Relaxed structures: FeBi2F8

Biaxial strain was applied to FeBi2F8 in the (001) plane. Positive strain is tensile. Indices refer to the conventional cell of the ordered crystal (C2/m). The atoms and the rest of the lattice relaxed, so that the only stress is the imposed one.

FeBi2F8 (C2/m), spin-polarized, relaxed in PBEsol:
{"group": "C2/m", "cell": {"a": 9.853, "b": 7.31, "c": 4.66, "beta": 108.97}, "sites": [["Bi", "4i", 0.1767, 0.5, 0.3607], ["F", "4i", 0.0874, 0.5, 0.8254], ["F", "4i", 0.1276, 0, 0.7582], ["F", "8j", 0.1482, 0.187, 0.2691], ["Fe", "2a", 0, 0, 0]]}

FeBi2F8 (C2/m), spin-polarized, relaxed in r2SCAN+rVV10:
{"group": "C2/m", "cell": {"a": 9.829, "b": 7.277, "c": 4.637, "beta": 108.69}, "sites": [["Bi", "4i", 0.1766, 0.5, 0.3617], ["F", "4i", 0.0897, 0.5, 0.8314], ["F", "4i", 0.1259, 0, 0.7472], ["F", "8j", 0.1505, 0.1884, 0.2614], ["Fe", "2a", 0, 0, 0]]}

FeBi2F8 (C2/m), +0.5% biaxial strain in the (001) plane, spin-polarized, relaxed in HSE06:
{"group": "C2/m", "cell": {"a": 10.036, "b": 7.377, "c": 4.756, "beta": 110.21}, "sites": [["Bi", "4i", 0.1778, 0.5, 0.3432], ["F", "4i", 0.0867, 0.5, 0.8441], ["F", "4i", 0.1336, 0, 0.7684], ["F", "8j", 0.1441, 0.1914, 0.2691], ["Fe", "2a", 0, 0, 0]]}

FeBi2F8 (C2/m), +0.5% biaxial strain in the (001) plane, spin-polarized, relaxed in PBEsol:
{"group": "C2/m", "cell": {"a": 9.902, "b": 7.347, "c": 4.643, "beta": 109.25}, "sites": [["Bi", "4i", 0.1773, 0.5, 0.3604], ["F", "4i", 0.0868, 0.5, 0.8257], ["F", "4i", 0.1285, 0, 0.7606], ["F", "8j", 0.1471, 0.1878, 0.2696], ["Fe", "2a", 0, 0, 0]]}

FeBi2F8 (C2/m), +0.5% biaxial strain in the (001) plane, spin-polarized, relaxed in r2SCAN:
{"group": "C2/m", "cell": {"a": 9.934, "b": 7.353, "c": 4.666, "beta": 109.36}, "sites": [["Bi", "4i", 0.1775, 0.5, 0.3563], ["F", "4i", 0.0884, 0.5, 0.8348], ["F", "4i", 0.1291, 0, 0.7575], ["F", "8j", 0.1472, 0.1895, 0.2659], ["Fe", "2a", 0, 0, 0]]}

FeBi2F8 (C2/m), +0.5% biaxial strain in the (001) plane, spin-polarized, relaxed in r2SCAN+rVV10:
{"group": "C2/m", "cell": {"a": 9.879, "b": 7.313, "c": 4.62, "beta": 108.94}, "sites": [["Bi", "4i", 0.1772, 0.5, 0.3616], ["F", "4i", 0.0891, 0.5, 0.8308], ["F", "4i", 0.1267, 0, 0.7495], ["F", "8j", 0.1494, 0.1892, 0.262], ["Fe", "2a", 0, 0, 0]]}

FeBi2F8 (C2/m), +1% biaxial strain in the (001) plane, spin-polarized, relaxed in HSE06:
{"group": "C2/m", "cell": {"a": 10.086, "b": 7.414, "c": 4.736, "beta": 110.41}, "sites": [["Bi", "4i", 0.1784, 0.5, 0.3436], ["F", "4i", 0.086, 0.5, 0.8426], ["F", "4i", 0.1345, 0, 0.7707], ["F", "8j", 0.1433, 0.192, 0.2696], ["Fe", "2a", 0, 0, 0]]}

FeBi2F8 (C2/m), +1% biaxial strain in the (001) plane, spin-polarized, relaxed in PBEsol:
{"group": "C2/m", "cell": {"a": 9.951, "b": 7.383, "c": 4.627, "beta": 109.54}, "sites": [["Bi", "4i", 0.178, 0.5, 0.36], ["F", "4i", 0.0862, 0.5, 0.8259], ["F", "4i", 0.1295, 0, 0.7633], ["F", "8j", 0.146, 0.1888, 0.2701], ["Fe", "2a", 0, 0, 0]]}

FeBi2F8 (C2/m), +1% biaxial strain in the (001) plane, spin-polarized, relaxed in r2SCAN:
{"group": "C2/m", "cell": {"a": 9.984, "b": 7.39, "c": 4.648, "beta": 109.61}, "sites": [["Bi", "4i", 0.1782, 0.5, 0.3564], ["F", "4i", 0.0877, 0.5, 0.834], ["F", "4i", 0.13, 0, 0.76], ["F", "8j", 0.1461, 0.1903, 0.2665], ["Fe", "2a", 0, 0, 0]]}

FeBi2F8 (C2/m), +1% biaxial strain in the (001) plane, spin-polarized, relaxed in r2SCAN+rVV10:
{"group": "C2/m", "cell": {"a": 9.928, "b": 7.35, "c": 4.604, "beta": 109.21}, "sites": [["Bi", "4i", 0.1778, 0.5, 0.3615], ["F", "4i", 0.0884, 0.5, 0.8304], ["F", "4i", 0.1277, 0, 0.752], ["F", "8j", 0.1483, 0.19, 0.2626], ["Fe", "2a", 0, 0, 0]]}

FeBi2F8 (C2/m), +1.5% biaxial strain in the (001) plane, spin-polarized, relaxed in HSE06:
{"group": "C2/m", "cell": {"a": 10.136, "b": 7.45, "c": 4.717, "beta": 110.63}, "sites": [["Bi", "4i", 0.179, 0.5, 0.3439], ["F", "4i", 0.0853, 0.5, 0.8413], ["F", "4i", 0.1354, 0, 0.773], ["F", "8j", 0.1424, 0.1926, 0.2702], ["Fe", "2a", 0, 0, 0]]}

FeBi2F8 (C2/m), +1.5% biaxial strain in the (001) plane, spin-polarized, relaxed in PBEsol:
{"group": "C2/m", "cell": {"a": 10.0, "b": 7.42, "c": 4.611, "beta": 109.84}, "sites": [["Bi", "4i", 0.1786, 0.5, 0.3598], ["F", "4i", 0.0856, 0.5, 0.826], ["F", "4i", 0.1306, 0, 0.7661], ["F", "8j", 0.1448, 0.1897, 0.2706], ["Fe", "2a", 0, 0, 0]]}

FeBi2F8 (C2/m), +1.5% biaxial strain in the (001) plane, spin-polarized, relaxed in r2SCAN:
{"group": "C2/m", "cell": {"a": 10.033, "b": 7.426, "c": 4.631, "beta": 109.87}, "sites": [["Bi", "4i", 0.1788, 0.5, 0.3565], ["F", "4i", 0.087, 0.5, 0.8333], ["F", "4i", 0.131, 0, 0.7627], ["F", "8j", 0.145, 0.1911, 0.2671], ["Fe", "2a", 0, 0, 0]]}

FeBi2F8 (C2/m), +1.5% biaxial strain in the (001) plane, spin-polarized, relaxed in r2SCAN+rVV10:
{"group": "C2/m", "cell": {"a": 9.977, "b": 7.386, "c": 4.588, "beta": 109.48}, "sites": [["Bi", "4i", 0.1785, 0.5, 0.3615], ["F", "4i", 0.0877, 0.5, 0.8299], ["F", "4i", 0.1286, 0, 0.7546], ["F", "8j", 0.147, 0.1909, 0.2632], ["Fe", "2a", 0, 0, 0]]}

FeBi2F8 (C2/m), +1.5% biaxial strain in the (001) plane, other dimensions held, spin-polarized, relaxed in HSE06:
{"group": "C2/m", "cell": {"a": 10.136, "b": 7.45, "c": 4.784, "beta": 110.25}, "sites": [["Bi", "4i", 0.1784, 0.5, 0.3384], ["F", "4i", 0.0858, 0.5, 0.8463], ["F", "4i", 0.1356, 0, 0.7751], ["F", "8j", 0.1423, 0.1925, 0.2709], ["Fe", "2a", 0, 0, 0]]}

FeBi2F8 (C2/m), +1.5% biaxial strain in the (001) plane, other dimensions held, spin-polarized, relaxed in PBEsol:
{"group": "C2/m", "cell": {"a": 10.001, "b": 7.42, "c": 4.667, "beta": 109.23}, "sites": [["Bi", "4i", 0.1779, 0.5, 0.356], ["F", "4i", 0.0857, 0.5, 0.8287], ["F", "4i", 0.1313, 0, 0.7696], ["F", "8j", 0.1452, 0.1882, 0.2743], ["Fe", "2a", 0, 0, 0]]}

FeBi2F8 (C2/m), +1.5% biaxial strain in the (001) plane, other dimensions held, spin-polarized, relaxed in r2SCAN:
{"group": "C2/m", "cell": {"a": 10.034, "b": 7.426, "c": 4.689, "beta": 109.39}, "sites": [["Bi", "4i", 0.1781, 0.5, 0.352], ["F", "4i", 0.0875, 0.5, 0.8377], ["F", "4i", 0.1317, 0, 0.7658], ["F", "8j", 0.1449, 0.1902, 0.2699], ["Fe", "2a", 0, 0, 0]]}

FeBi2F8 (C2/m), +1.5% biaxial strain in the (001) plane, other dimensions held, spin-polarized, relaxed in r2SCAN+rVV10:
{"group": "C2/m", "cell": {"a": 9.978, "b": 7.386, "c": 4.644, "beta": 108.96}, "sites": [["Bi", "4i", 0.1778, 0.5, 0.3581], ["F", "4i", 0.0882, 0.5, 0.8329], ["F", "4i", 0.1295, 0, 0.7584], ["F", "8j", 0.1471, 0.1895, 0.2671], ["Fe", "2a", 0, 0, 0]]}
